Relaxed crystal structures

SrCdSn2O6 (R3), relaxed in HSE06:
{"group": "R3", "cell": {"a": 5.628, "c": 14.003}, "sites": [["Sr", "3a", 0, 0, 0.27], ["Cd", "3a", 0, 0, 0.787], ["Sn", "3a", 0, 0, 0.0151], ["Sn", "3a", 0, 0, 0.5145], ["O", "9b", 0.5767, 0.0107, 0.2578], ["O", "9b", 0.401, 0.004, 0.7608]]}
